Relaxed point defects in La8Si5ON14 (P-1)

Each is one defect in a periodic cell, named by the atoms that it adds and removes. Nearby atoms may have rearranged, and its site needn't be the most stable one. Unless it was free, the lattice is the bulk crystal's, which may come from another functional.

O in place of one La atom (La31N56O5Si20, charge +1, atomic moments summing to 1.5 μB), relaxed in r2SCAN:
112
Lattice="-11.497 0.0023 -0.0002 -5.5757 11.394 0.0148 -0.0016 -5.0963 -12.4745" pbc="T T T"
N -8.223 1.949 -12.382
Si -12.854 2.576 -12
Si -6.77 2.828 -12.038
La -9.631 4.367 -11.971
La -15.335 4.473 -11.982
N -5.788 -1.488 -11.913
N -2.98 -1.177 -11.885
N -11.508 -1.521 -11.84
N -8.706 -1.278 -11.786
N -12.86 4.201 -11.508
N -7.227 4.303 -11.398
La -4.063 1.049 -11.342
Si -12.256 5.751 -11.169
La -10.007 0.955 -11.1
N -7.277 1.45 -11.101
Si -6.531 5.836 -11.138
N -2.186 -4.41 -10.859
N -13.537 6.839 -10.868
N -12.872 1.442 -10.74
La -10.081 -3.389 -10.487
La -4.35 -3.361 -10.541
La -12.942 -0.882 -9.97
La -7.146 -0.867 -9.974
N -11.11 5.666 -9.857
N -5.395 5.714 -9.826
N -4.038 3.161 -9.666
N -9.775 3.1 -9.638
O -4.392 -0.108 -9.183
O -10.149 -0.146 -9.058
La -13.169 3.124 -8.95
La -7.462 3.199 -8.893
Si -10.282 4.558 -8.848
Si -4.539 4.612 -8.827
N -5.719 -2.436 -8.597
N -11.437 -2.524 -8.494
N -2.919 -2.344 -8.352
La -12.801 6.992 -8.371
La -7.134 7.015 -8.352
N -8.667 -2.385 -8.276
Si -10.126 -1.498 -8.08
Si -4.374 -1.469 -8.138
N -8.937 5.288 -7.953
N -14.739 5.399 -7.89
N -7.118 0.994 -7.528
N -12.966 0.986 -7.45
N -11.147 4.058 -7.391
N -5.406 4.085 -7.372
La -10.409 1.48 -7.252
La -4.612 1.498 -7.328
Si -9.58 4.433 -6.557
N -10.362 -0.923 -6.488
N -4.545 -0.883 -6.53
Si -3.867 4.496 -6.508
La -7.107 -1.358 -6.446
La -1.485 -1.362 -6.448
N -8.504 3.09 -6.326
N -14.28 3.157 -6.256
La -15.69 7.631 -6.104
Si -13.238 1.793 -5.969
Si -7.424 1.768 -6.021
N -12.455 7.102 -5.997
N -6.795 7.166 -5.946
La -9.839 7.548 -5.725
La -12.417 4.749 -5.22
La -6.695 4.771 -5.152
N -11.677 2.185 -5.132
N -5.911 2.223 -5.134
N -9.861 5.229 -5.09
N -4.164 5.313 -5.032
N -8.008 0.81 -4.666
N -2.356 0.922 -4.57
Si -12.741 7.696 -4.42
Si -6.892 7.754 -4.327
N -14.12 8.719 -4.277
La -9.977 -0.66 -4.16
N -8.25 8.813 -4.194
La -4.209 -0.714 -4.1
N -11.534 8.902 -4.139
N -5.529 8.753 -3.974
Si -12.54 1.713 -3.669
Si -6.789 1.673 -3.692
La -3.931 3.179 -3.48
La -9.699 3.281 -3.404
O -12.884 6.406 -3.389
O -6.826 6.437 -3.294
N -7.337 3.115 -2.882
N -13.015 3.186 -2.874
N -11.674 0.624 -2.656
N -5.901 0.606 -2.657
La -4.13 7.034 -2.547
La -12.741 9.755 -2.08
La -6.927 9.82 -2.068
N -9.288 -0.623 -1.669
N -4.472 4.848 -1.664
N -3.431 -0.55 -1.619
N -10.162 4.762 -1.594
Si -10.506 0.54 -1.346
Si -4.722 0.546 -1.347
La -12.568 5.206 -1.342
O -10.913 8.307 -1.294
La -7.184 5.207 -1.197
N -4.096 2.098 -1.106
N -9.821 2.041 -1.043
N -14.071 7.474 -0.679
N -5.47 7.872 -0.591
La -7.399 1.891 -0.516
La -1.679 1.934 -0.506
Si -4.372 3.654 -0.429
Si -10.083 3.592 -0.347
N -11.203 7.518 -0.234
N -11.481 0.007 -0.022
N -5.685 0.012 -0.011

O in place of one La atom (La31N56O5Si20, charge -1, atomic moments summing to 1.5 μB), loosely relaxed in r2SCAN:
112
Lattice="-11.497 0.0023 -0.0002 -5.5757 11.394 0.0148 -0.0016 -5.0963 -12.4745" pbc="T T T"
N -11.449 -5.033 -12.463
Si -12.782 2.582 -12.055
N -11.517 -1.438 -11.962
Si -7.01 2.655 -12.011
La -15.416 4.406 -11.961
N -5.774 -1.349 -11.922
N -8.7 -1.131 -11.885
N -2.947 -1.117 -11.897
N -12.974 4.196 -11.472
N -6.991 4.242 -11.418
La -4.244 1.073 -11.259
La -10.018 1.243 -11.333
Si -12.275 5.715 -11.171
Si -6.511 5.822 -11.12
N -13.58 6.853 -10.898
N -2.092 -4.355 -10.814
O -9.477 3.508 -10.781
N -12.682 1.496 -10.725
N -7.061 1.542 -10.704
La -4.358 -3.526 -10.585
La -10.112 -3.354 -10.584
La -12.921 -0.805 -9.993
La -7.208 -0.77 -9.98
N -5.359 5.74 -9.788
N -11.28 5.752 -9.742
N -4.004 3.183 -9.607
N -9.939 3.242 -9.512
O -4.341 -0.087 -9.131
O -10.133 -0.049 -9.135
La -13.146 3.152 -8.999
La -7.332 3.224 -9.03
Si -4.504 4.64 -8.789
N -5.686 -2.472 -8.654
Si -10.371 4.794 -8.719
N -11.444 -2.427 -8.592
La -12.912 7.092 -8.399
La -7.056 7.07 -8.353
N -8.669 -2.28 -8.29
N -2.912 -2.342 -8.248
Si -4.386 -1.473 -8.164
Si -10.14 -1.416 -8.142
N -9.03 5.483 -7.854
N -14.736 5.424 -7.823
N -12.918 1.001 -7.47
N -7.17 1.016 -7.48
N -5.4 4.081 -7.359
La -4.636 1.498 -7.297
N -11.14 4.093 -7.318
La -10.385 1.484 -7.245
N -10.369 -0.892 -6.507
N -4.655 -0.926 -6.54
Si -9.595 4.508 -6.471
Si -3.866 4.485 -6.475
La -7.201 -1.309 -6.437
La -1.45 -1.316 -6.414
N -8.511 3.178 -6.272
N -2.8 3.136 -6.236
La -9.896 7.65 -6.059
Si -13.217 1.803 -5.991
Si -7.459 1.817 -5.998
N -12.445 7.225 -5.98
N -6.705 7.211 -5.95
La -15.66 7.642 -6.034
La -12.462 4.787 -5.19
La -6.675 4.788 -5.153
N -11.684 2.23 -5.127
N -5.928 2.2 -5.125
N -9.887 5.314 -4.997
N -4.157 5.296 -5.001
N -2.304 0.838 -4.649
N -8.09 0.878 -4.646
Si -12.709 7.757 -4.354
Si -6.952 7.765 -4.329
N -14.175 8.629 -4.232
N -8.421 8.644 -4.208
La -9.988 -0.776 -4.063
La -4.259 -0.721 -4.115
N -11.392 8.738 -3.859
N -5.627 8.742 -3.873
Si -12.548 1.662 -3.682
Si -6.811 1.664 -3.675
La -9.691 3.134 -3.466
La -3.956 3.107 -3.452
O -12.779 6.378 -3.376
O -6.969 6.383 -3.354
N -13.099 3.107 -2.88
N -7.325 3.127 -2.884
N -11.633 0.633 -2.654
N -5.929 0.617 -2.635
La -9.912 7.079 -2.542
La -4.168 7.057 -2.519
N -3.445 -0.476 -1.805
La -12.627 9.661 -1.839
La -7.108 9.685 -1.83
N -10.117 4.798 -1.729
N -4.401 4.762 -1.736
N -9.255 -0.634 -1.621
Si -10.481 0.54 -1.341
Si -4.739 0.491 -1.302
La -12.809 5.178 -1.223
La -7.063 5.152 -1.23
N -9.805 2.071 -1.053
N -4.126 2.045 -0.948
N -11.465 7.466 -0.679
N -8.229 7.461 -0.744
N -5.617 7.548 -0.55
La -7.388 1.889 -0.501
La -1.667 1.902 -0.527
N -14.223 7.425 -0.534
Si -10.068 3.671 -0.427
Si -4.34 3.661 -0.401
N -5.769 -0.007 -0.021

O in place of one La atom (La31N56O5Si20, charge -3), loosely relaxed in r2SCAN:
112
Lattice="-11.497 0.0023 -0.0002 -5.5757 11.394 0.0148 -0.0016 -5.0963 -12.4745" pbc="T T T"
N -0.021 -5.081 -12.457
N -5.642 -5 -12.34
Si -12.711 2.664 -12.067
Si -6.996 2.657 -12.05
N -11.533 -1.367 -12.022
La -9.678 4.35 -12.019
N -5.781 -1.491 -11.86
N -8.704 -1.185 -11.866
N -2.969 -1.147 -11.858
La -15.375 4.42 -11.943
N -12.905 4.247 -11.411
N -7.272 4.232 -11.392
La -10.015 1.11 -11.24
La -4.256 1.136 -11.244
Si -12.27 5.781 -11.084
Si -6.589 5.758 -11.126
N -12.695 1.507 -10.767
N -6.927 1.48 -10.774
N -13.523 6.92 -10.817
N -7.79 6.939 -10.801
La -10.148 -3.467 -10.716
La -4.371 -3.395 -10.48
La -12.954 -0.79 -9.993
La -7.17 -0.792 -9.917
N -5.411 5.646 -9.827
N -9.749 3.154 -9.66
N -11.188 5.688 -9.712
N -3.999 3.13 -9.567
O -10.113 -0.067 -9.103
O -4.402 -0.087 -9.125
N -11.435 -2.501 -8.978
La -13.089 3.142 -8.979
La -7.409 3.134 -8.983
Si -10.255 4.572 -8.795
Si -4.519 4.599 -8.788
N -5.691 -2.454 -8.511
N -2.913 -2.315 -8.285
Si -10.204 -1.548 -8.321
La -12.943 7.093 -8.318
La -7.035 7.056 -8.342
N -8.671 -2.252 -8.193
Si -4.381 -1.431 -8.099
N -8.933 5.337 -7.88
N -14.718 5.392 -7.887
N -13.034 1.044 -7.417
N -7.097 1.019 -7.422
La -4.597 1.554 -7.279
N -11.078 3.986 -7.336
N -5.401 4.136 -7.329
La -10.403 1.358 -7.078
N -10.795 -1.16 -6.718
N -4.49 -0.859 -6.477
Si -9.566 4.45 -6.492
Si -3.865 4.595 -6.458
La -1.698 -1.263 -6.295
La -7.274 -1.239 -6.255
N -8.52 3.101 -6.155
N -2.812 3.228 -6.156
N -12.453 7.13 -5.955
N -6.878 7.256 -5.954
La -9.921 7.638 -6.044
O -9.663 -0.677 -5.94
Si -7.388 1.803 -5.925
Si -13.275 1.862 -5.94
La -15.675 7.997 -5.687
La -12.366 4.749 -5.154
La -6.701 4.823 -5.185
N -11.73 2.232 -5.097
N -5.847 2.29 -5.07
N -9.859 5.3 -5.045
N -4.192 5.374 -4.972
N -7.887 0.821 -4.575
N -2.384 0.918 -4.575
Si -12.619 7.657 -4.325
Si -7.029 7.725 -4.303
N -8.4 8.738 -4.128
La -4.28 -0.717 -4.033
N -14.083 8.419 -3.953
N -11.337 8.758 -4.029
N -5.632 8.552 -3.8
Si -12.576 1.698 -3.637
Si -6.724 1.69 -3.624
La -9.625 3.014 -3.474
La -3.941 3.229 -3.474
O -12.408 6.32 -3.313
O -7.202 6.341 -3.342
N -7.296 3.114 -2.81
N -13.085 3.177 -2.848
N -5.908 0.613 -2.557
N -11.764 0.666 -2.571
La -9.879 7.059 -2.515
La -4.174 7.095 -2.415
La -12.995 9.747 -2.199
La -6.837 9.742 -2.033
N -10.022 4.765 -1.76
N -3.497 -0.61 -1.597
N -4.467 4.823 -1.627
N -14.886 10.755 -1.475
Si -10.536 0.514 -1.371
Si -4.727 0.536 -1.272
La -12.781 5.196 -1.186
La -7.123 5.165 -1.18
N -9.838 2.038 -1.034
N -4.08 2.087 -1.045
N -8.374 7.426 -0.567
N -14.113 7.485 -0.565
La -7.381 1.88 -0.474
La -1.689 1.896 -0.515
N -11.271 7.635 -0.528
N -5.545 7.785 -0.5
Si -10.061 3.66 -0.45
Si -4.36 3.652 -0.371

O in place of one La atom (La31N56O5Si20, charge -5), loosely relaxed in r2SCAN:
112
Lattice="-11.497 0.0023 -0.0002 -5.5757 11.394 0.0148 -0.0016 -5.0963 -12.4745" pbc="T T T"
N -5.613 -4.966 -12.422
La -9.764 4.247 -12.252
Si -7.001 2.691 -12.067
N -11.472 -1.359 -11.99
Si -12.774 2.524 -12.023
La -15.314 4.458 -12
N -5.771 -1.426 -11.909
N -8.65 -1.218 -11.896
N -2.948 -1.135 -11.922
N -12.752 4.198 -11.588
N -7.332 4.279 -11.429
La -9.888 1.039 -11.277
La -4.19 1.171 -11.26
Si -12.215 5.752 -11.175
Si -6.601 5.794 -11.152
N -2.158 -4.351 -10.857
N -13.545 6.804 -10.886
N -6.991 1.51 -10.806
La -4.338 -3.322 -10.573
N -13.08 1.527 -10.646
La -10.102 -3.393 -10.538
La -12.916 -0.8 -10.014
La -7.141 -0.766 -9.953
N -11.131 5.668 -9.812
N -5.46 5.709 -9.824
N -9.841 3.047 -9.659
N -4.023 3.221 -9.662
O -4.431 -0.07 -9.19
O -10.162 -0.135 -9.131
La -13.17 3.166 -8.979
La -7.44 3.151 -8.99
Si -10.251 4.535 -8.866
Si -4.566 4.638 -8.827
N -11.461 -2.5 -8.637
N -5.705 -2.393 -8.627
N -2.874 -2.238 -8.49
N -8.693 -2.397 -8.406
La -12.797 7.02 -8.371
La -7.197 7.059 -8.328
Si -4.345 -1.448 -8.164
Si -10.144 -1.517 -8.147
N -8.865 5.196 -7.984
N -14.778 5.425 -7.905
N -7.121 0.939 -7.488
N -12.95 0.97 -7.477
N -11.118 4.092 -7.382
N -5.407 4.081 -7.373
La -10.423 1.453 -7.316
La -4.621 1.496 -7.321
N -4.438 -0.793 -6.581
La -6.933 -1.452 -6.474
N -10.366 -0.976 -6.526
Si -9.562 4.454 -6.537
Si -3.855 4.492 -6.519
La -1.639 -1.388 -6.435
N -8.532 3.041 -6.317
N -14.256 3.161 -6.307
Si -7.447 1.729 -6.006
Si -13.231 1.786 -6.005
N -13.002 7.047 -6.021
N -6.669 7.226 -5.96
La -15.581 7.6 -6.033
N -11.682 2.175 -5.17
La -12.317 4.796 -5.214
La -6.72 4.786 -5.233
N -5.923 2.197 -5.148
N -9.837 5.084 -4.987
N -4.197 5.233 -5.016
N -8.038 0.828 -4.606
N -2.352 0.882 -4.632
Si -12.802 7.738 -4.482
N -11.664 8.99 -4.427
Si -6.916 7.757 -4.339
La -9.985 -0.79 -4.144
La -4.255 -0.92 -4.049
N -14.268 8.49 -4.006
N -8.268 8.732 -4.01
N -5.57 8.715 -3.876
Si -6.753 1.646 -3.682
Si -12.555 1.681 -3.711
La -9.64 3.077 -3.526
La -3.956 3.161 -3.498
O -6.973 6.361 -3.372
O -12.387 6.498 -3.395
N -13.062 3.148 -2.922
N -7.281 3.094 -2.874
La -9.87 7.063 -2.763
N -11.621 0.648 -2.701
N -5.857 0.614 -2.639
La -4.217 7.119 -2.463
La -12.744 9.53 -2.109
O -10.525 9.155 -1.982
La -6.944 9.708 -1.947
N -9.978 4.735 -1.779
N -9.306 -0.642 -1.667
N -4.481 4.858 -1.707
N -3.213 -0.267 -1.533
Si -10.514 0.523 -1.355
Si -4.674 0.603 -1.339
La -12.689 5.205 -1.229
La -7.122 5.181 -1.219
N -4.138 2.187 -1.108
N -9.814 2.02 -1.011
N -8.324 7.444 -0.669
La -1.745 1.864 -0.585
N -14.117 7.495 -0.639
La -7.366 1.886 -0.516
Si -10.026 3.637 -0.455
N -5.522 7.839 -0.48
Si -4.357 3.73 -0.425
N -11.351 7.117 -0.34
N -5.58 11.377 -0.012

O in place of one La atom (La31N56O5Si20, charge -2, atomic moments summing to 0.7 μB), loosely relaxed in r2SCAN:
112
Lattice="-11.497 0.0023 -0.0002 -5.5757 11.394 0.0148 -0.0016 -5.0963 -12.4745" pbc="T T T"
N -11.396 -4.944 -12.419
Si -12.813 2.584 -12.071
N -11.519 -1.459 -11.97
Si -6.953 2.643 -12.036
La -15.456 4.4 -11.977
N -5.77 -1.373 -11.924
N -8.693 -1.114 -11.887
N -2.943 -1.143 -11.897
N -12.999 4.195 -11.486
N -6.83 4.245 -11.526
La -4.239 1.062 -11.269
La -10.027 1.341 -11.301
Si -12.282 5.703 -11.174
Si -6.482 5.825 -11.128
N -13.553 6.878 -10.885
N -2.103 -4.391 -10.815
N -12.76 1.477 -10.757
N -6.965 1.523 -10.733
La -4.354 -3.558 -10.583
La -10.106 -3.353 -10.59
O -9.267 3.427 -10.595
La -12.912 -0.812 -9.999
La -7.203 -0.768 -9.997
N -5.363 5.758 -9.768
N -11.287 5.702 -9.745
N -4.002 3.188 -9.604
N -9.996 3.13 -9.34
O -10.145 -0.059 -9.149
O -4.356 -0.086 -9.139
La -7.447 3.236 -9.091
La -13.137 3.145 -9.02
Si -4.508 4.639 -8.789
N -5.675 -2.484 -8.664
Si -10.393 4.725 -8.71
N -11.443 -2.437 -8.585
La -12.893 7.083 -8.396
La -7.077 7.071 -8.358
N -8.671 -2.283 -8.29
N -2.909 -2.324 -8.246
Si -4.392 -1.465 -8.164
Si -10.142 -1.414 -8.144
N -14.727 5.422 -7.821
N -9.064 5.489 -7.847
N -12.92 1.003 -7.467
N -7.225 1.029 -7.478
La -10.38 1.509 -7.26
La -4.685 1.524 -7.334
N -11.182 4.127 -7.263
N -5.398 4.1 -7.35
N -10.368 -0.895 -6.508
N -4.675 -0.914 -6.543
Si -3.865 4.491 -6.472
La -7.225 -1.295 -6.444
La -1.451 -1.316 -6.419
Si -9.621 4.536 -6.449
N -2.82 3.127 -6.218
N -8.541 3.201 -6.204
La -15.658 7.656 -6.059
La -9.909 7.658 -6.07
Si -13.223 1.801 -5.987
Si -7.487 1.831 -5.994
N -12.45 7.236 -5.98
N -6.7 7.212 -5.963
La -12.476 4.794 -5.177
La -6.679 4.789 -5.162
N -11.691 2.235 -5.119
N -5.939 2.199 -5.137
N -4.145 5.304 -4.995
N -9.895 5.355 -4.976
N -2.297 0.833 -4.638
N -8.098 0.884 -4.636
Si -12.714 7.766 -4.357
Si -6.951 7.761 -4.341
N -14.172 8.652 -4.25
N -8.421 8.638 -4.213
La -9.996 -0.767 -4.066
La -4.26 -0.722 -4.121
N -11.394 8.737 -3.851
N -5.629 8.745 -3.886
Si -12.545 1.668 -3.673
Si -6.81 1.665 -3.678
La -9.679 3.159 -3.472
La -3.962 3.091 -3.443
O -12.81 6.393 -3.373
O -6.964 6.38 -3.365
N -13.104 3.109 -2.872
N -7.305 3.133 -2.887
N -11.634 0.645 -2.634
N -5.927 0.613 -2.642
La -4.15 7.021 -2.556
La -9.909 7.087 -2.534
N -3.451 -0.495 -1.817
La -12.635 9.661 -1.831
La -7.112 9.686 -1.83
N -4.384 4.737 -1.739
N -10.127 4.81 -1.735
N -9.261 -0.628 -1.626
Si -4.741 0.471 -1.307
Si -10.461 0.569 -1.332
La -7.04 5.148 -1.224
La -12.796 5.181 -1.222
N -9.77 2.1 -1.08
N -4.131 2.024 -0.951
N -11.474 7.47 -0.671
N -8.204 7.463 -0.74
N -14.241 7.443 -0.573
N -5.6 7.479 -0.621
La -7.377 1.896 -0.505
La -1.67 1.901 -0.519
Si -4.336 3.64 -0.401
Si -10.061 3.692 -0.425
N -11.346 11.371 -0.01

O in place of one La atom (La31N56O5Si20, charge -4, atomic moments summing to 0.7 μB), loosely relaxed in r2SCAN:
112
Lattice="-11.497 0.0023 -0.0002 -5.5757 11.394 0.0148 -0.0016 -5.0963 -12.4745" pbc="T T T"
N -5.633 -4.998 -12.453
La -9.755 4.245 -12.268
Si -6.994 2.683 -12.076
N -11.471 -1.361 -11.98
Si -12.767 2.517 -12.009
La -15.324 4.452 -11.986
N -5.765 -1.431 -11.912
N -8.647 -1.22 -11.897
N -2.944 -1.129 -11.917
N -12.765 4.192 -11.58
N -7.331 4.274 -11.447
La -9.897 1.036 -11.266
La -4.199 1.164 -11.241
Si -12.218 5.745 -11.176
Si -6.602 5.788 -11.154
N -2.159 -4.357 -10.857
N -13.542 6.804 -10.882
N -6.972 1.509 -10.813
La -4.34 -3.329 -10.574
N -13.053 1.515 -10.638
La -10.1 -3.403 -10.528
La -12.913 -0.809 -10.003
La -7.135 -0.774 -9.983
N -11.12 5.67 -9.826
N -5.468 5.698 -9.822
N -9.832 3.05 -9.661
N -4.016 3.22 -9.659
O -4.438 -0.075 -9.176
O -10.19 -0.137 -9.134
La -13.169 3.154 -8.971
La -7.436 3.151 -9.002
Si -10.247 4.537 -8.87
Si -4.567 4.636 -8.822
N -11.46 -2.513 -8.595
N -5.724 -2.396 -8.637
N -2.892 -2.243 -8.474
N -8.695 -2.397 -8.426
La -12.775 7.013 -8.374
La -7.215 7.055 -8.333
Si -10.142 -1.511 -8.149
Si -4.37 -1.458 -8.149
N -8.871 5.209 -7.985
N -14.788 5.438 -7.9
N -12.958 0.953 -7.467
N -7.141 0.957 -7.487
N -11.12 4.099 -7.384
N -5.403 4.07 -7.37
La -10.418 1.466 -7.319
La -4.625 1.494 -7.32
N -4.493 -0.814 -6.561
La -7.053 -1.389 -6.547
N -10.307 -0.97 -6.524
Si -9.564 4.474 -6.535
Si -3.853 4.491 -6.516
La -1.656 -1.405 -6.439
N -8.534 3.064 -6.308
N -14.254 3.159 -6.302
La -15.613 7.601 -6.1
Si -13.237 1.775 -5.999
Si -7.453 1.755 -6.003
N -12.993 7.021 -6.019
N -6.624 7.217 -5.965
N -11.684 2.155 -5.165
N -5.923 2.205 -5.15
La -12.309 4.773 -5.208
La -6.717 4.783 -5.226
N -9.842 5.1 -4.982
N -4.192 5.242 -5.016
N -8.046 0.852 -4.608
N -2.369 0.888 -4.618
Si -12.814 7.701 -4.497
N -11.85 9.102 -4.411
Si -6.889 7.754 -4.349
La -9.99 -0.748 -4.148
N -8.24 8.753 -4.074
La -4.236 -0.898 -4.045
N -14.22 8.567 -4.024
N -5.531 8.699 -3.868
Si -12.557 1.679 -3.702
Si -6.751 1.652 -3.684
La -9.634 3.082 -3.527
La -3.952 3.16 -3.499
O -6.987 6.37 -3.37
O -12.373 6.527 -3.389
N -7.278 3.096 -2.868
N -13.055 3.151 -2.918
N -11.625 0.642 -2.692
N -5.842 0.617 -2.654
La -9.799 7.014 -2.728
La -4.209 7.106 -2.434
O -10.495 9.126 -2.057
La -12.717 9.521 -2.021
La -6.938 9.721 -1.944
N -9.984 4.734 -1.77
N -9.293 -0.64 -1.662
N -4.471 4.862 -1.701
N -3.217 -0.277 -1.543
Si -10.51 0.519 -1.349
Si -4.671 0.604 -1.344
La -12.685 5.194 -1.22
La -7.101 5.16 -1.22
N -4.127 2.181 -1.101
N -9.819 2.02 -1.013
N -8.319 7.433 -0.674
La -1.732 1.871 -0.572
N -14.108 7.478 -0.63
La -7.378 1.872 -0.525
N -5.519 7.835 -0.499
Si -10.027 3.633 -0.448
Si -4.347 3.727 -0.422
N -11.342 7.144 -0.344
N -5.579 11.368 -0.013

O in place of one Si atom (La32N56O5Si19, charge +2), loosely relaxed in r2SCAN:
112
Lattice="-11.497 0.0023 -0.0002 -5.5757 11.394 0.0148 -0.0016 -5.0963 -12.4745" pbc="T T T"
N -5.751 -5.083 -12.466
N -11.443 -4.998 -12.408
Si -12.76 2.698 -12.071
Si -6.971 2.674 -12.071
La -15.455 4.384 -11.972
La -9.629 4.426 -11.959
N -11.507 -1.458 -11.931
N -5.753 -1.376 -11.889
N -8.69 -1.167 -11.871
N -2.929 -1.139 -11.877
N -13.02 4.284 -11.417
N -7.157 4.268 -11.43
La -9.985 1.147 -11.293
La -4.201 1.112 -11.259
Si -12.324 5.806 -11.133
Si -6.54 5.813 -11.11
N -7.953 -4.391 -10.826
N -12.796 1.528 -10.809
N -6.979 1.499 -10.805
N -7.803 6.939 -10.815
La -10.073 -3.329 -10.601
La -4.344 -3.314 -10.531
La -7.162 -0.723 -9.986
La -12.796 -0.649 -9.937
N -11.189 5.704 -9.792
N -5.417 5.752 -9.763
N -9.707 3.211 -9.645
N -4.031 3.198 -9.618
O -10.447 0.157 -9.329
O -4.422 -0.109 -9.13
La -7.362 3.147 -9.014
La -13.173 3.179 -9.004
Si -10.273 4.621 -8.812
Si -4.534 4.644 -8.785
N -5.774 -2.429 -8.501
N -11.307 -2.396 -8.282
N -2.927 -2.354 -8.311
La -12.808 6.972 -8.341
La -7.166 6.968 -8.33
N -8.894 -2.401 -8.166
Si -4.397 -1.457 -8.114
N -14.733 5.42 -7.839
N -9.015 5.437 -7.841
O -10.142 -1.913 -7.739
N -12.945 0.934 -7.469
N -7.201 0.925 -7.477
La -10.39 1.45 -7.505
N -11.136 4.041 -7.375
La -4.628 1.509 -7.289
N -5.389 4.079 -7.335
N -10.193 -1.117 -6.601
N -4.527 -0.915 -6.483
Si -9.615 4.447 -6.495
Si -3.845 4.461 -6.483
La -1.637 -1.325 -6.368
La -7.123 -1.331 -6.337
N -14.267 3.12 -6.261
N -8.525 3.119 -6.275
Si -13.195 1.771 -5.992
Si -7.493 1.76 -6.006
N -12.5 7.166 -5.953
N -6.743 7.172 -5.973
La -9.914 7.581 -5.995
La -15.619 7.506 -5.934
La -6.709 4.722 -5.157
N -11.671 2.171 -5.126
N -5.945 2.17 -5.145
La -12.438 4.733 -5.14
N -9.905 5.263 -5.017
N -4.129 5.267 -4.995
N -8.073 0.813 -4.63
N -2.321 0.828 -4.629
Si -6.951 7.731 -4.351
Si -12.705 7.725 -4.332
N -14.153 8.637 -4.173
N -8.398 8.645 -4.183
La -9.991 -0.754 -4.061
La -4.248 -0.726 -4.063
N -5.619 8.735 -3.933
N -11.387 8.75 -3.927
Si -12.56 1.663 -3.671
Si -6.808 1.658 -3.683
La -9.689 3.145 -3.467
La -3.951 3.144 -3.436
O -12.714 6.382 -3.32
O -6.971 6.382 -3.342
N -13.089 3.12 -2.873
N -7.32 3.124 -2.894
N -11.678 0.613 -2.633
N -5.923 0.614 -2.639
La -9.894 7.108 -2.477
La -4.131 7.097 -2.463
La -6.986 9.66 -1.959
La -12.733 9.672 -1.934
N -9.352 -0.669 -1.685
N -10.137 4.831 -1.687
N -4.394 4.821 -1.688
N -3.526 -0.602 -1.624
Si -10.514 0.549 -1.33
Si -4.77 0.542 -1.318
La -12.811 5.203 -1.183
La -7.051 5.234 -1.209
N -9.797 2.065 -1.053
N -4.129 2.081 -1.008
N -14.116 7.522 -0.634
N -8.336 7.55 -0.644
La -1.675 1.932 -0.493
La -7.357 1.976 -0.505
N -5.534 7.711 -0.542
N -11.311 7.786 -0.54
Si -10.069 3.665 -0.422
Si -4.324 3.687 -0.395

O in place of one Si atom (La32N56O5Si19, charge -2), loosely relaxed in r2SCAN:
112
Lattice="-11.497 0.0023 -0.0002 -5.5757 11.394 0.0148 -0.0016 -5.0963 -12.4745" pbc="T T T"
Si -12.709 2.681 -12.057
Si -7.029 2.669 -11.957
N -11.553 -1.395 -11.921
N -5.809 -1.387 -11.909
N -8.729 -1.165 -11.911
N -2.955 -1.114 -11.933
La -15.259 4.532 -11.906
La -9.811 4.451 -11.837
La -10.066 1.05 -11.252
N -12.796 4.235 -11.303
N -7.379 4.268 -11.333
La -4.261 1.209 -11.228
Si -12.369 5.896 -11.186
Si -6.577 5.762 -11.12
N -13.823 6.807 -11.027
N -2.125 -4.378 -10.825
N -12.67 1.454 -10.849
N -6.915 1.553 -10.652
La -10.184 -3.345 -10.564
La -4.354 -3.311 -10.448
La -13.002 -0.775 -9.963
La -7.232 -0.744 -9.953
N -11.235 6.249 -9.981
N -5.377 5.643 -9.851
N -3.883 3.172 -9.647
N -9.915 2.672 -9.383
O -9.993 -0.161 -9.124
O -4.243 -0.109 -9.125
La -12.92 3.148 -9
La -7.492 3.205 -8.896
O -10.452 3.975 -8.943
Si -4.469 4.587 -8.836
N -11.513 -2.373 -8.61
N -5.771 -2.328 -8.521
La -12.824 7.026 -8.419
N -8.703 -2.43 -8.311
La -7.044 7.038 -8.344
N -2.975 -2.402 -8.199
Si -10.125 -1.505 -8.131
Si -4.385 -1.433 -8.071
N -14.726 5.425 -7.861
N -12.884 0.938 -7.469
N -7.157 0.975 -7.474
N -10.943 3.961 -7.48
N -5.347 4.035 -7.398
La -4.599 1.526 -7.327
N -8.532 5.601 -7.276
La -10.306 1.399 -7.23
N -10.32 -1.015 -6.485
N -4.606 -0.848 -6.472
Si -9.529 4.481 -6.514
Si -3.824 4.464 -6.516
La -7.141 -1.352 -6.442
La -1.417 -1.388 -6.439
N -14.24 3.126 -6.293
N -8.523 3.082 -6.255
La -9.841 7.512 -6.061
La -15.522 7.595 -6.057
Si -13.196 1.769 -6.007
Si -7.434 1.777 -5.99
N -12.448 7.19 -5.956
N -6.455 7.361 -5.918
La -6.729 4.854 -5.33
N -11.692 2.219 -5.128
N -5.938 2.265 -5.142
La -12.489 4.783 -5.132
N -10.079 5.14 -5.004
N -4.107 5.256 -5.032
N -8.043 0.834 -4.634
N -2.335 0.866 -4.633
Si -12.679 7.742 -4.335
Si -6.867 7.779 -4.3
N -14.135 8.636 -4.177
N -8.374 8.6 -4.235
La -9.983 -0.764 -4.085
La -4.17 -0.781 -4.105
N -11.36 8.726 -3.853
Si -12.58 1.688 -3.677
Si -6.793 1.69 -3.697
N -5.622 8.771 -3.661
La -9.715 3.158 -3.508
La -4.009 3.168 -3.472
O -6.976 6.369 -3.371
O -12.758 6.386 -3.323
N -13.12 3.136 -2.873
N -7.357 3.102 -2.851
N -5.827 0.636 -2.759
N -11.699 0.614 -2.665
La -9.878 7.111 -2.449
La -4.141 7.151 -2.435
La -12.686 9.704 -1.964
La -6.957 9.661 -1.802
N -9.278 -0.582 -1.661
N -10.19 4.826 -1.704
N -4.448 4.835 -1.693
N -9.152 10.737 -1.521
Si -10.553 0.524 -1.352
Si -4.803 0.531 -1.353
La -12.847 5.197 -1.172
La -7.07 5.206 -1.212
N -9.937 2.071 -1.039
N -4.15 2.068 -1.013
N -14.117 7.577 -0.567
N -11.294 7.785 -0.567
La -7.49 1.925 -0.548
La -1.712 1.905 -0.503
N -8.388 7.431 -0.512
Si -10.131 3.671 -0.43
Si -4.376 3.684 -0.401
N -5.585 7.793 -0.447
N -5.948 -0.064 -0.208
N -5.632 11.308 -0.041
